Relaxed structures from a DFT study of a free-standing 0.46 nm diameter [0001] nanowire of Os (P63/mmc); 5 atoms per repeat

They can include metastable forms, forms that only their symmetry keeps from distorting, and reference structures, such as a clean host or a free molecule. Many lattices were held, and may come from another functional.

A wire (5 Os atoms), relaxed in PBEsol:
5
Lattice="4.3192 0 0 0 14.5 0 0 -7.25 12.5574" pbc="T F F"
Os 1.08 2.464 5.405
Os 1.08 4.786 5.405
Os 3.239 2.451 6.502
Os 3.239 4.799 6.502
Os 1.08 3.625 7.58

A wire (5 Os atoms), relaxed in r2SCAN:
5
Lattice="4.3192 0 0 0 14.5 0 0 -7.25 12.5574" pbc="T F F"
Os 1.08 2.464 5.398
Os 1.08 4.786 5.398
Os 3.239 2.436 6.514
Os 3.239 4.814 6.514
Os 1.08 3.625 7.568

A wire (5 Os atoms, net moment 1.2 μB), relaxed in r2SCAN:
5
Lattice="4.3192 0 0 0 14.5 0 0 -7.25 12.5574" pbc="T F F"
Os 1.08 2.466 5.4
Os 1.08 4.784 5.4
Os 3.239 2.448 6.515
Os 3.239 4.802 6.515
Os 1.08 3.625 7.563
